Relaxed point defects in Ag2Ga2Te3Se (C2)

Each is one defect in a periodic cell, named by the atoms that it adds and removes. Nearby atoms may have rearranged, and its site needn't be the most stable one. Unless it was free, the lattice is the bulk crystal's, which may come from another functional.

One Se vacancy (Ag12Ga12Se5Te18, charge +2), relaxed in r2SCAN+rVV10:
47
Lattice="-3.7974 9.4369 -5.5122 3.7974 9.4369 5.5122 5.6026 0 -11.0584" pbc="T T T"
Te 3.095 7.748 -12.595
Te 3.068 14.102 -12.514
Ag 1.104 8.986 -11.326
Te 5.523 4.536 -11.078
Te 5.609 10.801 -11.031
Ag 3.678 12.615 -10.286
Ag 3.604 6.411 -10.243
Te 1.575 10.976 -9.598
Ga 6.761 3.357 -9.192
Ga 6.159 15.521 -8.966
Ga 6.155 9.329 -8.93
Se 4.205 8.026 -8.296
Se 4.206 14.245 -8.295
Ga 2.256 9.33 -7.661
Ga 2.251 15.521 -7.625
Ga 1.647 3.359 -7.396
Te 0.291 7.742 -7
Te 6.835 10.977 -6.993
Te 0.195 14.05 -6.988
Ag 4.804 6.406 -6.351
Ag -1.759 9.435 -6.41
Ag 4.733 12.616 -6.302
Te 2.803 10.801 -5.561
Te 2.882 4.54 -5.51
Te 2.642 17.027 -5.516
Ag 7.305 8.985 -5.263
Ag 0.845 12.587 -4.757
Ag 0.881 6.314 -4.717
Te -1.172 10.815 -4.113
Te 5.342 14.105 -4.077
Te 5.313 7.743 -3.998
Ga 3.295 9.321 -3.486
Ga 3.319 2.994 -3.406
Ga 3.276 15.613 -3.426
Se 1.404 1.678 -2.766
Se 1.404 7.989 -2.764
Se 1.403 14.213 -2.765
Ga -0.511 2.994 -2.127
Ga -0.47 15.613 -2.107
Ga -0.488 9.324 -2.048
Te 3.985 10.81 -1.422
Ag 1.921 6.308 -0.811
Ag 1.968 12.583 -0.777
Te 0.165 17.027 -0.016
Ag 4.567 9.435 0.879
Te 2.517 7.741 1.466
Te 2.611 14.048 1.454

One Se vacancy (Ag12Ga12Se5Te18, charge -2), relaxed in r2SCAN+rVV10:
47
Lattice="-3.7974 9.4369 -5.5122 3.7974 9.4369 5.5122 5.6026 0 -11.0584" pbc="T T T"
Te 3.003 13.975 -12.646
Te 2.908 7.93 -12.523
Ag 0.934 10.271 -12.544
Te 5.517 10.714 -10.98
Te 5.437 17.132 -11.011
Te 5.639 4.335 -10.893
Ag 3.624 6.24 -10.4
Ag 3.568 12.658 -10.295
Te 1.488 10.876 -9.731
Ga 6.142 9.262 -8.852
Ga 6.112 15.668 -8.943
Ga 5.994 2.386 -8.839
Se 4.205 7.869 -8.295
Se 4.206 14.265 -8.295
Ga 2.415 2.39 -7.748
Ga 2.268 9.262 -7.739
Ga 2.297 15.667 -7.65
Te 0.273 14.094 -7.054
Te 0.21 7.784 -7.041
Te 6.924 10.876 -6.86
Ag 4.844 12.659 -6.294
Ag 4.787 6.234 -6.19
Ag -1.902 9.413 -6.224
Te 2.769 4.335 -5.696
Te 2.895 10.715 -5.612
Te 2.974 17.138 -5.586
Ag 0.887 6.221 -4.848
Ag 1.046 12.652 -4.826
Te 5.502 7.929 -4.07
Te -0.969 10.909 -4.077
Ag 7.466 10.275 -4.045
Te 5.408 13.978 -3.945
Ga 3.312 3.051 -3.505
Ga 3.389 15.563 -3.485
Ga 3.297 9.247 -3.4
Se 1.403 1.686 -2.764
Se 1.404 7.819 -2.765
Se 1.407 14.294 -2.768
Ga -0.49 9.247 -2.133
Ga -0.577 15.557 -2.05
Ga -0.505 3.054 -2.027
Te 3.777 10.909 -1.454
Ag 1.916 6.216 -0.683
Ag 1.765 12.653 -0.708
Ag 4.707 9.416 0.697
Te 2.597 7.781 1.508
Te 2.533 14.095 1.521

One Se vacancy (Ag12Ga12Se5Te18, charge -1, atomic moments summing to 0.7 μB), relaxed in r2SCAN+rVV10:
47
Lattice="-3.7974 9.4369 -5.5122 3.7974 9.4369 5.5122 5.6026 0 -11.0584" pbc="T T T"
Ag 0.944 10.258 -12.555
Te 2.882 7.944 -12.522
Te 5.568 10.74 -11
Te 5.426 17.11 -11.028
Te 5.624 4.352 -10.916
Ag 3.627 6.266 -10.392
Ag 3.576 12.632 -10.294
Te 1.487 10.868 -9.73
Te 1.646 4.525 -9.474
Ga 5.939 2.503 -8.874
Ga 6.151 9.273 -8.86
Ga 6.104 15.659 -8.945
Se 4.205 7.899 -8.295
Se 4.205 14.247 -8.295
Ga 2.47 2.502 -7.717
Ga 2.258 9.271 -7.732
Ga 2.305 15.657 -7.647
Te 6.766 4.525 -7.117
Te 0.262 14.096 -7.054
Te 0.221 7.762 -7.03
Te 6.924 10.867 -6.861
Ag -1.898 9.384 -6.256
Ag 4.834 12.631 -6.297
Ag 4.784 6.265 -6.198
Te 2.785 4.352 -5.675
Te 2.842 10.739 -5.592
Te 2.983 17.109 -5.563
Ag 0.886 6.235 -4.827
Ag 0.953 12.623 -4.809
Te 5.528 7.944 -4.068
Te -1.093 10.896 -4.076
Ag 7.463 10.261 -4.036
Ga 3.32 3.032 -3.491
Ga 3.393 15.534 -3.463
Ga 3.312 9.257 -3.413
Se 1.404 1.673 -2.765
Se 1.404 7.852 -2.766
Se 1.405 14.26 -2.767
Ga -0.505 9.257 -2.12
Ga -0.582 15.534 -2.07
Ga -0.514 3.032 -2.041
Te 3.9 10.895 -1.456
Ag 1.921 6.234 -0.705
Ag 1.856 12.625 -0.723
Ag 4.706 9.385 0.725
Te 2.587 7.763 1.497
Te 2.545 14.098 1.523

One Te vacancy (Ag12Ga12Se6Te17, charge +2), relaxed in r2SCAN+rVV10:
47
Lattice="-3.7974 9.4369 -5.5122 3.7974 9.4369 5.5122 5.6026 0 -11.0584" pbc="T T T"
Ga 2.428 12.101 -13.832
Te 3.114 7.73 -12.563
Ag 1.01 9.379 -11.856
Ag 3.637 12.599 -10.318
Ag 3.267 6.67 -10.104
Te 1.578 10.908 -9.612
Ga 6.089 9.301 -8.948
Ga 6.059 15.535 -8.92
Se 4.124 1.597 -8.334
Se 4.133 14.233 -8.298
Se 4.196 8.026 -8.162
Ga 2.233 2.998 -7.617
Ga 2.241 9.366 -7.604
Ga 2.215 15.597 -7.616
Te 6.791 4.745 -6.978
Te 0.222 7.817 -7.026
Te 6.866 10.954 -7.029
Te 0.183 14.03 -6.975
Ag 4.757 12.607 -6.36
Ag 4.658 6.334 -6.201
Ag -1.897 9.372 -6.205
Te 2.801 4.448 -5.535
Te 2.8 10.858 -5.533
Te 2.799 17.072 -5.534
Ag 0.945 6.332 -4.863
Ag 7.502 9.376 -4.862
Ag 0.846 12.61 -4.707
Te -1.189 4.741 -4.095
Te 5.417 14.032 -4.093
Te 5.382 7.819 -4.039
Te -1.261 10.954 -4.042
Ga 3.369 2.997 -3.452
Ga 3.363 9.366 -3.462
Ga 3.388 15.599 -3.451
Se 1.407 8.027 -2.905
Se 1.471 14.234 -2.768
Se 1.479 1.599 -2.729
Ga -0.455 15.54 -2.154
Ga -0.487 9.303 -2.12
Te 4.025 10.908 -1.455
Ag 2.337 6.668 -0.965
Ag 1.962 12.594 -0.751
Te -0.001 10.771 -0.004
Te -0.001 16.968 -0.005
Ag 4.595 9.387 0.791
Te 2.49 7.735 1.49
Ga 3.174 12.102 2.758

One Te vacancy (Ag12Ga12Se6Te17, charge -2), loosely relaxed in r2SCAN+rVV10:
47
Lattice="-3.7974 9.4369 -5.5122 3.7974 9.4369 5.5122 5.6026 0 -11.0584" pbc="T T T"
Te 3.064 7.764 -12.471
Ag 0.967 9.491 -11.755
Ag 3.639 13.266 -11.44
Te 5.431 10.809 -11.066
Ag 3.798 6.146 -10.354
Te 1.753 11.096 -9.62
Ga 6.191 9.319 -8.987
Ga 6.129 15.669 -8.955
Se 4.148 14.222 -8.617
Se 4.237 7.935 -8.352
Se 4.114 1.564 -8.31
Ga 6.099 3.253 -8.166
Ga 2.221 2.856 -7.68
Ga 2.315 9.323 -7.727
Ga 2.301 15.521 -7.679
Te 0.265 7.824 -7.058
Te 6.847 10.96 -7.018
Te 0.216 14.08 -6.977
Ag 4.739 12.711 -6.503
Ag 4.564 6.35 -6.298
Ag -1.728 9.632 -6.251
Te 2.811 4.399 -5.588
Te 2.838 10.78 -5.575
Te 2.837 17.016 -5.561
Ag 0.84 6.261 -4.823
Ag 7.513 9.389 -4.835
Ag 0.851 12.555 -4.695
Te 5.38 7.755 -4.089
Te 5.403 14.013 -4.098
Te -1.334 11.042 -3.908
Ga 3.32 9.285 -3.453
Ga 3.385 2.972 -3.413
Ga 3.357 15.529 -3.435
Se 1.404 1.66 -2.843
Se 1.406 7.923 -2.789
Se 1.449 14.253 -2.74
Ga -0.516 9.32 -2.173
Ga -0.457 3.063 -1.988
Ga -0.72 15.144 -1.64
Te 3.941 10.853 -1.439
Ag 1.906 6.387 -0.675
Ag 1.855 12.573 -0.721
Te 0.167 17.146 -0.002
Te 0.194 4.35 0.198
Ag 4.527 9.251 0.785
Te 2.559 14.062 1.526
Te 2.509 7.603 1.737

One Te vacancy (Ag12Ga12Se6Te17, charge +1, atomic moments summing to 0.6 μB), relaxed in r2SCAN+rVV10:
47
Lattice="-3.7974 9.4369 -5.5122 3.7974 9.4369 5.5122 5.6026 0 -11.0584" pbc="T T T"
Ga 2.517 11.706 -13.284
Te 3.081 7.789 -12.614
Ag 1.056 9.554 -11.923
Ag 3.586 12.662 -10.601
Ag 3.209 6.674 -10.187
Te 1.633 10.946 -9.584
Ga 6.056 15.528 -8.954
Ga 6.016 9.272 -8.882
Se 4.065 1.636 -8.463
Se 4.097 14.228 -8.405
Se 4.151 7.928 -8.169
Ga 2.231 2.977 -7.658
Ga 2.252 9.34 -7.612
Ga 2.248 15.636 -7.611
Te 6.697 4.807 -7.254
Te 6.825 11.014 -7.126
Te 0.201 7.848 -7.034
Te 0.245 14.044 -6.954
Ag 4.7 12.643 -6.413
Ag 4.656 6.3 -6.119
Ag -1.869 9.41 -6.07
Te 2.8 4.39 -5.531
Te 2.795 10.841 -5.537
Te 2.804 17.171 -5.532
Ag 7.465 9.411 -5.013
Ag 0.93 6.292 -4.944
Ag 0.9 12.653 -4.652
Te 5.361 14.044 -4.116
Te 5.401 7.853 -4.031
Te -1.218 11.009 -3.949
Te -1.091 4.813 -3.774
Ga 3.347 9.347 -3.461
Ga 3.358 15.634 -3.455
Ga 3.373 2.967 -3.407
Se 1.449 7.936 -2.903
Se 1.514 14.219 -2.651
Se 1.536 1.643 -2.605
Ga -0.413 9.276 -2.173
Ga -0.445 15.521 -2.118
Te 3.978 10.946 -1.485
Ag 2.39 6.67 -0.891
Ag 2.038 12.663 -0.441
Te 0.002 10.722 -0.001
Te -0.003 16.999 -0.006
Ag 4.55 9.54 0.858
Te 2.517 7.774 1.544
Ga 3.073 11.665 2.147

One Te vacancy (Ag12Ga12Se6Te17, charge -1, atomic moments summing to 0.7 μB), loosely relaxed in r2SCAN+rVV10:
47
Lattice="-3.7974 9.4369 -5.5122 3.7974 9.4369 5.5122 5.6026 0 -11.0584" pbc="T T T"
Te 3.048 7.74 -12.465
Ag 0.954 9.463 -11.74
Ag 3.555 13.296 -11.569
Te 5.427 10.825 -11.057
Ag 3.722 6.14 -10.31
Te 1.752 11.101 -9.642
Ga 6.179 9.339 -8.966
Ga 6.139 15.609 -8.932
Se 4.146 14.185 -8.638
Ga 6.237 3.146 -8.354
Se 4.236 7.946 -8.352
Se 4.19 1.625 -8.259
Ga 2.248 2.912 -7.653
Ga 2.317 9.342 -7.73
Ga 2.32 15.506 -7.68
Te 0.27 7.821 -7.05
Te 6.853 10.955 -6.982
Te 0.228 14.078 -6.982
Ag 4.728 12.693 -6.507
Ag -1.795 9.55 -6.307
Ag 4.545 6.45 -6.245
Te 2.85 4.441 -5.571
Te 2.829 10.783 -5.564
Te 2.838 16.991 -5.547
Ag 0.859 6.276 -4.806
Ag 7.56 9.421 -4.772
Ag 0.825 12.546 -4.71
Te 5.34 13.999 -4.087
Te -1.207 4.618 -3.977
Te 5.417 7.801 -4.042
Te -1.308 10.932 -3.955
Ga 3.397 2.978 -3.416
Ga 3.332 9.31 -3.432
Ga 3.309 15.531 -3.395
Se 1.41 1.669 -2.836
Se 1.426 7.928 -2.771
Se 1.358 14.239 -2.726
Ga -0.507 9.275 -2.117
Ga -0.457 3.044 -1.979
Ga -0.783 15.239 -1.758
Te 3.977 10.881 -1.425
Ag 1.931 6.367 -0.687
Ag 1.866 12.574 -0.725
Te 0.116 17.079 0.004
Te 0.17 4.389 0.208
Ag 4.573 9.27 0.771
Te 2.52 7.637 1.698

One Ag vacancy (Ag11Ga12Se6Te18, charge -1), relaxed in r2SCAN+rVV10:
47
Lattice="-3.7974 9.4369 -5.5122 3.7974 9.4369 5.5122 5.6026 0 -11.0584" pbc="T T T"
Te 2.826 7.953 -12.528
Te 3.047 14.061 -12.518
Te 5.566 4.509 -11.059
Te 5.58 10.775 -11.062
Te 5.592 17.069 -11.038
Ag 3.599 6.406 -10.381
Ag 3.504 12.492 -10.243
Te 1.443 10.734 -9.756
Ga 6.155 9.304 -8.956
Ga 6.08 3.009 -8.949
Ga 6.122 15.622 -8.88
Se 4.213 7.972 -8.297
Se 4.173 14.235 -8.337
Se 4.283 1.63 -8.113
Ga 2.34 2.996 -7.672
Ga 2.252 9.337 -7.7
Ga 2.294 15.61 -7.575
Te 0.255 7.768 -6.987
Te 6.866 10.905 -6.983
Te 0.251 14.06 -7.011
Ag 4.761 6.305 -6.296
Ag -1.844 9.448 -6.306
Ag 4.772 12.609 -6.333
Te 2.805 10.774 -5.552
Te 3.03 17.111 -5.564
Te 2.792 4.485 -5.529
Ag 0.838 6.299 -4.721
Ag 0.857 12.6 -4.742
Ag 7.486 9.519 -4.642
Te 5.379 14.079 -4.062
Te 5.382 7.787 -4.038
Te -1.249 10.949 -4.05
Ga 3.406 2.971 -3.454
Ga 3.336 9.308 -3.419
Ga 3.319 15.608 -3.447
Se 1.414 1.686 -2.786
Se 1.38 7.986 -2.75
Se 1.403 14.266 -2.749
Ga -0.518 3.01 -2.11
Ga -0.612 9.269 -2.104
Ga -0.54 15.6 -2.093
Te 4.072 10.93 -1.485
Ag 1.957 6.297 -0.781
Ag 1.962 12.571 -0.775
Ag 4.785 9.379 0.719
Te 2.613 7.792 1.456
Te 2.53 14.08 1.485

One Ga vacancy (Ag12Ga11Se6Te18, charge -3), loosely relaxed in r2SCAN+rVV10:
47
Lattice="-3.7974 9.4369 -5.5122 3.7974 9.4369 5.5122 5.6026 0 -11.0584" pbc="T T T"
Te 3.071 7.768 -12.491
Ag 0.917 9.505 -11.958
Te 5.504 10.724 -11.091
Ag 3.856 6.174 -10.369
Ag 3.605 12.747 -10.428
Te 1.589 10.947 -9.614
Te 1.611 4.647 -9.521
Ga 6.146 9.328 -8.97
Ga 6.126 15.654 -8.944
Se 4.274 1.829 -8.283
Se 4.224 7.942 -8.3
Se 4.205 14.261 -8.307
Ga 2.3 9.304 -7.68
Ga 2.292 2.866 -7.632
Ga 2.26 15.582 -7.634
Te 6.842 4.547 -7.272
Te 0.229 7.818 -7.019
Te 6.895 10.933 -7.029
Te 0.233 14.071 -6.949
Ag 4.918 6.199 -6.331
Ag 4.813 12.609 -6.286
Ag -1.724 9.604 -6.189
Te 2.793 4.473 -5.545
Te 2.811 10.771 -5.538
Te 2.833 17.069 -5.534
Ag 0.835 6.296 -4.776
Ag 0.718 12.448 -4.691
Ag 7.454 9.558 -4.622
Te 5.38 7.764 -4.088
Te -1.447 11.005 -3.891
Ga 3.344 3.029 -3.418
Ga 3.334 9.267 -3.43
Ga 3.329 15.56 -3.416
Se 1.399 1.712 -2.782
Se 1.348 14.309 -2.793
Se 1.446 7.892 -2.745
Ga -0.516 9.297 -2.279
Ga -0.487 3.159 -2.049
Ga -0.641 15.606 -1.988
Te 3.933 10.924 -1.48
Ag 1.806 12.595 -0.815
Ag 1.78 6.219 -0.692
Te 0.034 17.169 0.023
Te 0.124 4.242 0.167
Ag 4.657 9.46 0.759
Te 2.51 14.078 1.422
Te 2.579 7.792 1.487

One Ga vacancy (Ag12Ga11Se6Te18, charge -2, atomic moments summing to 0.7 μB), relaxed in r2SCAN+rVV10:
47
Lattice="-3.7974 9.4369 -5.5122 3.7974 9.4369 5.5122 5.6026 0 -11.0584" pbc="T T T"
Te 3.048 13.894 -12.801
Te 3.076 7.784 -12.506
Ag 0.928 9.504 -11.953
Te 5.521 10.751 -11.049
Te 5.592 17.14 -11.048
Ag 3.865 6.19 -10.376
Ag 3.611 12.745 -10.401
Te 1.591 10.934 -9.61
Te 1.62 4.675 -9.529
Ga 6.133 15.649 -8.951
Ga 6.146 9.318 -8.939
Se 4.297 1.823 -8.293
Se 4.233 7.915 -8.285
Se 4.202 14.27 -8.303
Ga 2.305 2.877 -7.672
Ga 2.303 9.293 -7.673
Ga 2.253 15.595 -7.632
Te 0.233 7.822 -6.98
Te 6.881 10.934 -7.002
Te 0.209 14.087 -6.967
Ag 4.896 6.145 -6.326
Ag 4.804 12.626 -6.278
Ag -1.798 9.569 -6.201
Te 2.794 4.454 -5.554
Te 2.815 10.781 -5.545
Te 2.828 17.078 -5.529
Ag 0.854 6.283 -4.747
Ag 0.786 12.503 -4.718
Ag 7.439 9.549 -4.608
Te 5.371 7.753 -4.106
Te -1.389 11.065 -3.93
Ga 3.34 3.01 -3.415
Ga 3.339 9.285 -3.436
Ga 3.333 15.588 -3.402
Se 1.386 1.702 -2.77
Se 1.421 7.943 -2.755
Se 1.369 14.295 -2.781
Ga -0.53 9.357 -2.219
Ga -0.504 3.149 -2.047
Ga -0.643 15.569 -2.026
Te 3.963 10.923 -1.487
Ag 1.838 12.582 -0.814
Ag 1.751 6.232 -0.739
Te 0.119 4.244 0.162
Ag 4.642 9.45 0.761
Te 2.521 14.072 1.424
Te 2.558 7.775 1.473

One interstitial Se atom (Ag12Ga12Se7Te18, charge -2), loosely relaxed in r2SCAN+rVV10:
49
Lattice="-3.7974 9.4369 -5.5122 3.7974 9.4369 5.5122 5.6026 0 -11.0584" pbc="T T T"
Te 3.134 7.769 -12.435
Te 3.514 13.755 -12.272
Ag 1.014 9.412 -11.858
Ag 3.291 5.67 -10.726
Ag 3.793 12.334 -9.783
Te 1.473 10.925 -9.568
Ga 6.131 9.393 -8.951
Ga 6.211 15.676 -8.933
Ga 5.842 3.351 -8.821
Se 4.2 1.596 -8.293
Se 4.173 5.127 -8.305
Se 4.217 8.224 -8.279
Se 4.197 14.454 -8.307
Ga 2.535 3.333 -7.769
Ga 2.194 15.676 -7.65
Ga 2.282 9.377 -7.639
Te 0.372 7.687 -7.044
Te 6.93 10.938 -7.014
Te 0.279 14.042 -6.909
Ag 4.599 12.339 -6.833
Ag -1.614 9.386 -6.189
Ag 5.086 5.733 -5.91
Te 2.746 17.176 -5.577
Te 2.633 10.86 -5.532
Te 2.671 4.404 -5.252
Ag 7.398 9.412 -4.734
Ag 0.811 6.365 -4.632
Ag 0.699 12.616 -4.522
Te 4.855 13.73 -4.326
Te 5.271 7.779 -4.143
Te -1.426 10.995 -3.983
Ga 3.356 15.649 -3.539
Ga 3.349 9.442 -3.427
Ga 3.223 2.911 -3.261
Se 1.402 1.399 -2.759
Se 1.401 8.11 -2.769
Se 1.397 14.436 -2.766
Ga -0.418 2.913 -2.258
Ga -0.549 9.432 -2.104
Ga -0.553 15.655 -1.993
Te 4.214 10.995 -1.532
Ag 2.096 12.63 -0.999
Ag 2.009 6.382 -0.901
Te 0.149 4.415 -0.279
Te 0.165 10.861 -0.009
Te 0.067 17.177 0.048
Ag 4.437 9.389 0.669
Te 2.529 14.042 1.389
Te 2.437 7.702 1.513

One interstitial Se atom (Ag12Ga12Se7Te18, charge -1, atomic moments summing to 0.7 μB), loosely relaxed in r2SCAN+rVV10:
49
Lattice="-3.7974 9.4369 -5.5122 3.7974 9.4369 5.5122 5.6026 0 -11.0584" pbc="T T T"
Te 3.117 7.769 -12.466
Te 3.404 13.866 -12.28
Ag 0.997 9.375 -11.812
Ag 3.445 5.87 -10.576
Ag 3.763 12.402 -9.889
Te 1.499 10.93 -9.576
Ga 6.115 9.373 -8.942
Ga 6.194 15.662 -8.949
Ga 5.913 3.195 -8.836
Se 4.203 1.5 -8.294
Se 4.182 4.949 -8.3
Se 4.207 8.132 -8.295
Se 4.199 14.43 -8.303
Ga 2.478 3.183 -7.754
Ga 2.295 9.368 -7.647
Ga 2.21 15.661 -7.639
Te 0.336 7.733 -7.037
Te 6.909 10.932 -7.009
Te 0.292 14.041 -6.915
Ag 4.637 12.401 -6.727
Ag -1.665 9.449 -6.228
Ag 4.929 5.909 -6.042
Te 2.722 17.16 -5.56
Te 2.677 10.845 -5.53
Te 2.628 4.413 -5.303
Ag 7.41 9.372 -4.775
Ag 0.764 6.375 -4.662
Ag 0.737 12.599 -4.56
Te 4.974 13.842 -4.317
Te 5.286 7.772 -4.12
Te -1.378 10.978 -3.974
Ga 3.333 15.655 -3.509
Ga 3.331 9.397 -3.441
Ga 3.27 2.956 -3.293
Se 1.404 1.503 -2.762
Se 1.401 8.064 -2.765
Se 1.399 14.391 -2.766
Ga -0.463 2.955 -2.232
Ga -0.531 9.395 -2.089
Ga -0.529 15.658 -2.021
Te 4.17 10.975 -1.546
Ag 2.063 12.609 -0.966
Ag 2.044 6.378 -0.867
Te 0.176 4.42 -0.226
Te 0.127 10.847 -0.004
Te 0.085 17.161 0.031
Ag 4.478 9.448 0.705
Te 2.513 14.041 1.392
Te 2.471 7.737 1.507

One interstitial Te atom (Ag12Ga12Se6Te19, charge -2), loosely relaxed in r2SCAN+rVV10:
49
Lattice="-3.7974 9.4369 -5.5122 3.7974 9.4369 5.5122 5.6026 0 -11.0584" pbc="T T T"
Te 3.105 7.733 -12.497
Te 2.907 13.939 -12.51
Ag 0.932 9.353 -11.608
Ag 3.778 12.339 -10.488
Ag 3.922 6.206 -10.302
Te 1.827 4.68 -9.454
Te 1.643 10.9 -9.478
Ga 6.282 2.903 -9.034
Ga 6.213 15.488 -8.902
Ga 6.139 9.198 -8.841
Se 4.388 13.939 -8.506
Se 4.469 1.479 -8.309
Se 4.184 7.95 -8.244
Ga 2.57 2.907 -7.819
Ga 2.505 15.353 -7.806
Ga 2.269 9.292 -7.512
Te 0.453 7.559 -7.175
Te 6.909 10.946 -6.974
Te 0.403 14.009 -7
Ag 4.582 6.181 -6.303
Ag -1.626 9.146 -6.323
Ag 4.951 12.735 -6.186
Te 2.745 4.258 -5.525
Te 2.94 10.811 -5.526
Te 3.54 16.058 -5.536
Ag 0.98 6.335 -4.803
Ag 7.529 9.373 -4.803
Ag 0.974 12.651 -4.621
Te 5.463 7.642 -4.146
Te -1.072 10.816 -4.119
Te -1.066 4.641 -3.94
Ga 3.447 9.223 -3.492
Ga 3.36 2.943 -3.37
Ga 1.883 16.941 -3.368
Se 1.545 7.882 -2.763
Se 1.43 1.642 -2.597
Se 1.408 14.258 -2.614
Ga -0.451 9.168 -2.177
Ga -0.59 15.344 -1.966
Ga -0.423 3.061 -1.938
Te 3.948 11.229 -1.873
Ag 2.451 6.55 -0.697
Te 5.746 8.94 -0.576
Ag 1.855 12.633 -0.576
Te 0.388 4.567 0.029
Te 0.145 10.564 -0.016
Te 0.054 16.941 0.06
Ag 3.754 10.419 0.811
Te 2.675 7.813 1.712

One interstitial Te atom (Ag12Ga12Se6Te19, charge -1, atomic moments summing to 0.6 μB), relaxed in r2SCAN+rVV10:
49
Lattice="-3.7974 9.4369 -5.5122 3.7974 9.4369 5.5122 5.6026 0 -11.0584" pbc="T T T"
Te 3.115 7.709 -12.49
Ag 0.979 9.321 -11.596
Ag 3.786 12.341 -10.52
Ag 3.89 6.218 -10.261
Te 1.652 10.915 -9.496
Te 1.819 4.652 -9.416
Ga 6.278 2.907 -9.015
Ga 6.215 15.491 -8.913
Ga 6.158 9.252 -8.839
Se 4.39 13.931 -8.516
Se 4.477 1.47 -8.276
Se 4.22 7.958 -8.248
Ga 2.576 2.883 -7.789
Ga 2.47 15.283 -7.821
Ga 2.289 9.307 -7.552
Te 0.424 7.582 -7.173
Te 6.704 4.531 -6.999
Te 6.901 10.957 -6.958
Te 0.341 14.002 -7.01
Ag 4.627 6.256 -6.25
Ag -1.664 9.17 -6.349
Ag 4.939 12.743 -6.164
Te 3.628 15.949 -5.586
Te 2.798 4.279 -5.537
Te 2.936 10.793 -5.513
Ag 0.956 6.276 -4.829
Ag 7.54 9.401 -4.791
Ag 0.978 12.659 -4.655
Te 5.483 7.692 -4.056
Te -1.064 10.841 -4.132
Te -1.083 4.62 -3.962
Ga 3.404 9.218 -3.472
Ga 3.347 2.927 -3.385
Ga 2.083 16.811 -3.432
Se 1.508 7.856 -2.798
Se 1.393 14.346 -2.681
Se 1.407 1.64 -2.613
Ga -0.46 9.174 -2.2
Ga -0.616 15.403 -1.979
Ga -0.441 3.066 -1.937
Te 3.959 11.196 -1.83
Ag 2.362 6.528 -0.698
Ag 1.849 12.675 -0.636
Te 5.79 8.867 -0.357
Te 0.345 4.554 0.041
Te 0.153 10.576 -0.045
Te 0.049 16.96 0.054
Ag 3.698 10.49 0.807
Te 2.667 7.824 1.683

One interstitial Ag atom (Ag13Ga12Se6Te18, charge +1), relaxed in r2SCAN+rVV10:
49
Lattice="-3.7974 9.4369 -5.5122 3.7974 9.4369 5.5122 5.6026 0 -11.0584" pbc="T T T"
Te 3.051 7.784 -12.601
Te 2.996 14.068 -12.527
Ag 0.931 9.587 -11.962
Ag 3.731 6.185 -10.368
Ag 3.678 12.591 -10.317
Ag 1.571 7.822 -9.955
Te 1.582 10.94 -9.568
Ga 6.152 3.004 -8.952
Ga 6.161 9.289 -8.965
Ga 6.132 15.541 -8.992
Se 4.159 1.706 -8.407
Se 4.207 7.957 -8.318
Se 4.209 14.225 -8.31
Ga 2.269 15.551 -7.711
Ga 2.251 3.003 -7.632
Ga 2.302 9.326 -7.587
Te 0.225 7.769 -7
Te 6.831 10.914 -7.024
Te 0.244 14.06 -7.016
Ag 4.711 6.299 -6.324
Ag -1.859 9.431 -6.299
Ag 4.762 12.588 -6.322
Te 2.791 4.468 -5.537
Te 2.823 10.778 -5.496
Te 2.706 17.03 -5.549
Ag 0.859 6.304 -4.758
Ag 7.47 9.389 -4.829
Ag 0.834 12.571 -4.784
Te 5.371 7.771 -4.096
Te -1.239 10.908 -4.066
Te 5.323 14.066 -4.064
Ga 3.309 3.003 -3.428
Ga 3.35 9.276 -3.406
Ga 3.229 15.535 -3.399
Se 1.404 7.96 -2.784
Se 1.33 14.193 -2.761
Se 1.402 1.668 -2.748
Ga -0.548 2.993 -2.134
Ga -0.495 9.323 -2.125
Ga -0.576 15.566 -2.124
Te 4.026 10.921 -1.487
Ag 1.976 6.316 -0.811
Ag 1.944 12.581 -0.772
Te 0.075 4.445 -0.036
Te 0.004 10.759 -0.002
Te 0.015 17.024 -0.028
Ag 4.624 9.496 0.784
Te 2.577 7.764 1.447
Te 2.582 14.062 1.447

One interstitial Ga atom (Ag12Ga13Se6Te18, charge +3), loosely relaxed in r2SCAN+rVV10:
49
Lattice="-3.7974 9.4369 -5.5122 3.7974 9.4369 5.5122 5.6026 0 -11.0584" pbc="T T T"
Te 3.053 7.79 -12.625
Ag 0.991 9.544 -11.82
Te 5.536 4.542 -11.027
Te 5.579 10.76 -11.046
Ag 3.516 6.275 -10.292
Ag 3.683 12.624 -10.315
Ga 1.564 7.875 -9.859
Te 1.595 10.983 -9.512
Ga 6.229 9.301 -8.982
Ga 6.099 15.529 -9.016
Ga 6.143 3.034 -8.934
Se 4.214 1.667 -8.302
Se 4.189 14.229 -8.285
Se 4.253 8.008 -8.25
Ga 2.262 15.583 -7.704
Ga 2.293 2.957 -7.57
Ga 2.433 9.473 -7.5
Te 0.294 7.801 -7.16
Te 6.782 4.659 -7.002
Te 6.874 10.898 -7.013
Te 0.227 14.08 -6.992
Ag 4.812 12.564 -6.373
Ag 4.715 6.311 -6.267
Ag -1.805 9.389 -6.334
Te 2.777 4.499 -5.521
Te 2.732 17.004 -5.454
Te 2.859 10.859 -5.392
Ag 0.832 6.37 -4.853
Ag 7.537 9.436 -4.78
Ag 0.797 12.583 -4.777
Te 5.418 7.81 -4.084
Te -1.27 10.911 -4.103
Te 5.317 13.972 -4.052
Ga 3.256 3.049 -3.409
Ga 3.373 9.265 -3.355
Ga 3.171 15.381 -3.362
Se 1.393 7.962 -2.823
Se 1.385 1.716 -2.684
Se 1.288 14.112 -2.685
Ga -0.58 3.066 -2.121
Ga -0.479 9.364 -2.139
Ga -0.586 15.579 -2.123
Te 4.044 10.907 -1.434
Ag 1.889 6.285 -0.851
Ag 1.957 12.521 -0.686
Te 0.045 17.049 -0.042
Ag 4.629 9.518 0.865
Te 2.612 7.729 1.388
Te 2.586 14.114 1.435
